Relaxed structures: Immm V3B4(001) on R-3m NaYS2(0001)

12 cells of V3B4(001) on 8 of NaYS2(0001), with [120] along [1-100]; the film is strained by +4.3% and −3.3% in the plane and −0.2% along its normal. The learned potential PET-MAD placed the film on the substrate, for up to three pairs of terminations. DFT then relaxed up to 6 Å on each side of the interface, with the rest of the substrate held and the rest of the film rigid, and the same atoms of each slab alone.

The interface (96 B, 24 Na, 48 S, 72 V and 24 Y atoms), relaxed in r2SCAN+rVV10:
264
Lattice="-5.9381 -3.4283 0 7.9174 -13.7134 0 0 0 46.08" pbc="T T F"
Na 3.929 -13.73 7.054
Na 1.95 -10.302 7.054
Na -0.03 -6.873 7.054
Na -2.009 -3.445 7.054
S 3.943 -11.437 8.403
S 1.964 -8.008 8.403
S -0.016 -4.58 8.403
S -1.995 -1.152 8.403
S 1.988 -14.849 8.464
S 0.008 -11.421 8.464
S -1.971 -7.993 8.464
S -3.95 -4.564 8.464
Y 5.956 -12.562 9.915
Y 3.977 -9.134 9.915
Y 1.997 -5.706 9.915
Y 0.018 -2.277 9.915
Y 1.957 -12.583 9.981
Y -0.023 -9.155 9.981
Y -2.002 -5.727 9.981
Y -3.981 -2.298 9.981
S 3.979 -13.699 11.457
S 2 -10.271 11.457
S 5.915 -10.297 11.459
S 3.936 -6.869 11.459
S 0.021 -6.843 11.457
S -1.959 -3.414 11.457
S 1.956 -3.441 11.459
S -0.023 -0.012 11.459
Na 1.979 -14.856 13.234
Na 0 -11.428 13.234
Na 3.959 -11.428 13.234
Na -1.979 -7.999 13.234
Na 1.979 -8 13.234
Na -3.959 -4.571 13.234
Na 0 -4.571 13.234
Na -1.979 -1.143 13.234
S 1.979 -12.571 14.997
S 5.938 -12.571 14.997
S 0 -9.142 14.997
S 3.959 -9.142 14.997
S -1.979 -5.714 14.997
S 1.979 -5.714 14.997
S -3.959 -2.286 14.997
S 0 -2.286 14.997
Y 3.959 -13.713 16.512
Y 1.979 -10.285 16.512
Y 5.938 -10.285 16.512
Y 0 -6.857 16.512
Y 3.959 -6.857 16.512
Y -1.979 -3.428 16.512
Y 1.979 -3.428 16.512
Y 0 0 16.512
S 1.979 -14.856 18.027
S 0 -11.428 18.027
S 3.959 -11.428 18.027
S -1.979 -7.999 18.027
S 1.979 -8 18.027
S -3.959 -4.571 18.027
S 0 -4.571 18.027
S -1.979 -1.143 18.027
Na 1.979 -12.571 19.79
Na 5.938 -12.571 19.79
Na 0 -9.142 19.79
Na 3.959 -9.142 19.79
Na -1.979 -5.714 19.79
Na 1.979 -5.714 19.79
Na -3.959 -2.286 19.79
Na 0 -2.286 19.79
S 0.007 -13.719 21.493
S -1.973 -10.287 21.464
S 1.989 -10.272 21.528
S 0.032 -6.828 21.52
S 1.959 -3.414 21.507
S 0.004 -0.032 21.538
S 4 -13.726 21.565
S -1.996 -3.437 21.594
Y 1.976 -14.866 23.009
Y -0.023 -11.439 23.001
Y 3.997 -11.395 23.029
Y -1.98 -8.004 22.957
Y 2.028 -7.97 23.005
Y -4.001 -4.616 23.08
Y 0.034 -4.555 23.06
Y -1.937 -1.151 23.089
S 1.966 -12.561 24.449
S -0.068 -9.135 24.477
S 3.963 -9.099 24.543
S -1.962 -5.808 24.506
S 6.041 -12.533 24.584
S 2.107 -5.641 24.573
S -4.042 -2.333 24.592
S -0.013 -2.321 24.652
Na 4.041 -13.648 25.643
Na 1.852 -10.228 25.704
Na 0.203 -6.86 25.671
Na -2.122 -3.613 25.721
V 6.57 -13.567 27.827
V 2.446 -5.29 27.755
V -4.176 -2.928 27.814
V 0.318 -14.147 27.866
V -0.06 -11.311 27.901
V -0.36 -8.49 27.866
V 2.81 -8.185 27.86
V -3.818 -5.858 27.854
V -0.713 -5.541 27.926
V -0.94 -2.687 27.903
V 3.138 -11.064 27.966
V 3.414 -13.855 28.058
B 2.003 -15.423 28.439
B 5.194 -15.131 28.387
B 1.672 -12.581 28.441
B 4.874 -12.301 28.424
B -1.78 -10.021 28.415
B 1.39 -9.744 28.366
B 4.519 -9.458 28.438
B -2.098 -7.15 28.39
B 1.04 -6.875 28.354
B -2.426 -4.261 28.356
B 0.748 -4.004 28.4
B 0.425 -1.121 28.421
B 2.2 -16.852 29.349
B -1.936 -8.579 29.328
B 1.217 -8.303 29.323
B -2.267 -5.706 29.343
B 0.904 -5.444 29.325
B -2.578 -2.85 29.327
B 1.836 -14.004 29.406
B 5.05 -13.722 29.38
B 1.52 -11.148 29.369
B 4.702 -10.876 29.379
B 4.332 -8.017 29.368
B 0.583 -2.57 29.361
V -0.2 -9.863 30.247
V -3.647 -7.291 30.235
V -0.52 -7.007 30.233
V 2.61 -6.722 30.227
V -3.979 -4.422 30.23
V -0.838 -4.146 30.243
V -1.163 -1.294 30.247
V 3.609 -15.289 30.262
V 0.13 -12.72 30.27
V 3.277 -12.435 30.286
V 6.419 -12.151 30.267
V 2.945 -9.586 30.257
B 2.208 -16.861 31.093
B 1.865 -14.005 31.12
B 5.023 -13.721 31.107
B 1.535 -11.148 31.103
B 4.684 -10.865 31.109
B -1.928 -8.577 31.079
B 1.212 -8.293 31.077
B 4.34 -8.007 31.099
B -2.252 -5.717 31.083
B 0.893 -5.436 31.077
B -2.575 -2.862 31.081
B 0.565 -2.577 31.093
B 2.039 -15.438 32.047
B 5.18 -15.153 32.041
B -1.759 -10.002 32.031
B 1.376 -9.716 32.037
B 4.513 -9.434 32.044
B -2.086 -7.148 32.026
B 1.052 -6.864 32.026
B -2.414 -4.29 32.03
B 0.725 -4.01 32.029
B 0.393 -1.149 32.034
B 1.704 -12.573 32.053
B 4.85 -12.293 32.05
V 0.308 -14.148 32.679
V 3.442 -13.863 32.679
V 6.576 -13.577 32.679
V -0.022 -11.291 32.679
V 3.112 -11.006 32.679
V -0.352 -8.434 32.679
V 2.782 -8.149 32.679
V -3.816 -5.863 32.679
V -0.682 -5.577 32.679
V 2.452 -5.292 32.679
V -4.146 -3.006 32.679
V -1.012 -2.72 32.679
V 2.039 -15.434 34.343
V 5.173 -15.149 34.343
V 1.709 -12.578 34.343
V 4.843 -12.292 34.343
V -1.755 -10.006 34.343
V 1.379 -9.721 34.343
V 4.513 -9.435 34.343
V -2.085 -7.149 34.343
V 1.049 -6.864 34.343
V -2.414 -4.292 34.343
V 0.72 -4.007 34.343
V 0.39 -1.15 34.343
B 0.307 -14.149 34.98
B 3.441 -13.864 34.98
B 6.575 -13.578 34.98
B -0.022 -11.292 34.98
B 3.112 -11.007 34.98
B -0.352 -8.435 34.98
B 2.782 -8.15 34.98
B -3.816 -5.864 34.98
B -0.682 -5.578 34.98
B 2.452 -5.293 34.98
B -4.146 -3.007 34.98
B -1.012 -2.721 34.98
B 3.606 -15.292 35.924
B 0.142 -12.721 35.924
B 3.276 -12.435 35.924
B 6.41 -12.15 35.924
B -0.188 -9.864 35.924
B 2.946 -9.578 35.924
B -3.652 -7.293 35.924
B -0.518 -7.007 35.924
B 2.616 -6.721 35.924
B -3.982 -4.436 35.924
B -0.847 -4.15 35.924
B -1.177 -1.293 35.924
V 2.205 -16.863 36.751
V 1.875 -14.006 36.751
V 5.009 -13.721 36.751
V 1.545 -11.149 36.751
V 4.679 -10.864 36.751
V -1.919 -8.578 36.751
V 1.215 -8.292 36.751
V 4.349 -8.007 36.751
V -2.249 -5.721 36.751
V 0.885 -5.435 36.751
V -2.578 -2.864 36.751
V 0.556 -2.578 36.751
B 3.605 -15.292 37.643
B 0.141 -12.721 37.643
B 3.275 -12.435 37.643
B 6.409 -12.149 37.643
B -0.189 -9.864 37.643
B 2.945 -9.578 37.643
B -3.653 -7.292 37.643
B -0.519 -7.007 37.643
B 2.615 -6.721 37.643
B -3.983 -4.435 37.643
B -0.849 -4.15 37.643
B -1.179 -1.293 37.643
B 0.304 -14.151 38.636
B 3.438 -13.865 38.636
B 6.572 -13.58 38.636
B -0.026 -11.294 38.636
B 3.108 -11.008 38.636
B -0.356 -8.437 38.636
B 2.778 -8.151 38.636
B -3.82 -5.866 38.636
B -0.686 -5.58 38.636
B 2.448 -5.294 38.636
B -4.149 -3.009 38.636
B -1.016 -2.723 38.636
V 2.035 -15.435 39.108
V 5.169 -15.149 39.108
V 1.706 -12.578 39.108
V 4.84 -12.292 39.108
V -1.758 -10.007 39.108
V 1.376 -9.721 39.108
V 4.51 -9.435 39.108
V -2.088 -7.15 39.108
V 1.046 -6.864 39.108
V -2.418 -4.293 39.108
V 0.716 -4.007 39.108
V 0.386 -1.15 39.108

The strained slab of Immm V3B4(001) alone (96 B and 72 V atoms), relaxed in r2SCAN+rVV10:
168
Lattice="-5.9381 -3.4283 0 7.9174 -13.7134 0 0 0 25.6" pbc="T T F"
V 0.315 -14.148 7.162
V 3.449 -13.862 7.162
V 6.583 -13.577 7.162
V -0.015 -11.291 7.162
V 3.119 -11.005 7.162
V -0.345 -8.434 7.162
V 2.789 -8.149 7.162
V -3.809 -5.863 7.162
V -0.675 -5.577 7.162
V 2.459 -5.292 7.162
V -4.139 -3.006 7.162
V -1.005 -2.72 7.162
B 2.047 -15.434 7.689
B 5.181 -15.148 7.689
B 1.717 -12.577 7.689
B 4.851 -12.291 7.689
B -1.747 -10.006 7.689
B 1.387 -9.72 7.689
B 4.521 -9.434 7.689
B -2.077 -7.149 7.689
B 1.057 -6.863 7.689
B -2.407 -4.292 7.689
B 0.727 -4.006 7.689
B 0.398 -1.149 7.689
B 2.212 -16.862 8.638
B 1.882 -14.005 8.638
B 5.016 -13.72 8.638
B 1.552 -11.148 8.638
B 4.686 -10.863 8.638
B -1.912 -8.577 8.638
B 1.222 -8.291 8.638
B 4.356 -8.006 8.638
B -2.241 -5.72 8.638
B 0.893 -5.434 8.638
B -2.571 -2.863 8.638
B 0.563 -2.578 8.638
V 3.614 -15.291 9.537
V 0.151 -12.72 9.537
V 3.284 -12.434 9.537
V 6.418 -12.148 9.537
V -0.179 -9.863 9.537
V 2.955 -9.577 9.537
V -3.643 -7.291 9.537
V -0.509 -7.006 9.537
V 2.625 -6.72 9.537
V -3.973 -4.434 9.537
V -0.839 -4.149 9.537
V -1.169 -1.292 9.537
B 2.212 -16.862 10.378
B 1.882 -14.005 10.378
B 5.016 -13.72 10.378
B 1.552 -11.148 10.378
B 4.686 -10.863 10.378
B -1.912 -8.577 10.378
B 1.222 -8.291 10.378
B 4.357 -8.006 10.378
B -2.241 -5.72 10.378
B 0.893 -5.434 10.378
B -2.571 -2.863 10.378
B 0.563 -2.578 10.378
B 2.047 -15.434 11.322
B 5.181 -15.148 11.322
B 1.717 -12.577 11.322
B 4.851 -12.291 11.322
B -1.746 -10.005 11.322
B 1.387 -9.72 11.322
B 4.521 -9.434 11.322
B -2.076 -7.149 11.322
B 1.058 -6.863 11.322
B -2.406 -4.292 11.322
B 0.728 -4.006 11.322
B 0.398 -1.149 11.322
V 0.315 -14.148 11.965
V 3.449 -13.862 11.965
V 6.583 -13.577 11.965
V -0.014 -11.291 11.965
V 3.119 -11.005 11.965
V -0.344 -8.434 11.965
V 2.79 -8.149 11.965
V -3.808 -5.863 11.965
V -0.674 -5.577 11.965
V 2.46 -5.292 11.965
V -4.138 -3.006 11.965
V -1.004 -2.72 11.965
V 2.047 -15.434 13.629
V 5.181 -15.149 13.629
V 1.717 -12.577 13.629
V 4.851 -12.292 13.629
V -1.747 -10.006 13.629
V 1.387 -9.72 13.629
V 4.521 -9.435 13.629
V -2.077 -7.149 13.629
V 1.057 -6.863 13.629
V -2.407 -4.292 13.629
V 0.727 -4.006 13.629
V 0.397 -1.149 13.629
B 0.315 -14.149 14.266
B 3.449 -13.863 14.266
B 6.583 -13.578 14.266
B -0.015 -11.292 14.266
B 3.119 -11.006 14.266
B -0.345 -8.435 14.266
B 2.789 -8.149 14.266
B -3.809 -5.864 14.266
B -0.675 -5.578 14.266
B 2.459 -5.293 14.266
B -4.139 -3.007 14.266
B -1.005 -2.721 14.266
B 3.613 -15.292 15.21
B 0.15 -12.721 15.21
B 3.284 -12.435 15.21
B 6.418 -12.149 15.21
B -0.18 -9.864 15.21
B 2.954 -9.578 15.21
B -3.644 -7.292 15.21
B -0.51 -7.007 15.21
B 2.624 -6.721 15.21
B -3.974 -4.436 15.21
B -0.84 -4.15 15.21
B -1.17 -1.293 15.21
V 2.212 -16.863 16.037
V 1.883 -14.006 16.037
V 5.017 -13.72 16.037
V 1.553 -11.149 16.037
V 4.687 -10.863 16.037
V -1.911 -8.578 16.037
V 1.223 -8.292 16.037
V 4.357 -8.007 16.037
V -2.241 -5.721 16.037
V 0.893 -5.435 16.037
V -2.571 -2.864 16.037
V 0.563 -2.578 16.037
B 3.612 -15.292 16.929
B 0.148 -12.72 16.929
B 3.282 -12.435 16.929
B 6.416 -12.149 16.929
B -0.182 -9.863 16.929
B 2.952 -9.578 16.929
B -3.645 -7.292 16.929
B -0.512 -7.007 16.929
B 2.623 -6.721 16.929
B -3.975 -4.435 16.929
B -0.841 -4.15 16.929
B -1.171 -1.293 16.929
B 0.312 -14.151 17.922
B 3.446 -13.865 17.922
B 6.58 -13.579 17.922
B -0.018 -11.294 17.922
B 3.116 -11.008 17.922
B -0.348 -8.437 17.922
B 2.786 -8.151 17.922
B -3.812 -5.866 17.922
B -0.678 -5.58 17.922
B 2.456 -5.294 17.922
B -4.142 -3.009 17.922
B -1.008 -2.723 17.922
V 2.043 -15.435 18.393
V 5.177 -15.149 18.393
V 1.713 -12.578 18.393
V 4.847 -12.292 18.393
V -1.751 -10.006 18.393
V 1.383 -9.721 18.393
V 4.517 -9.435 18.393
V -2.081 -7.15 18.393
V 1.053 -6.864 18.393
V -2.411 -4.293 18.393
V 0.723 -4.007 18.393
V 0.393 -1.15 18.393
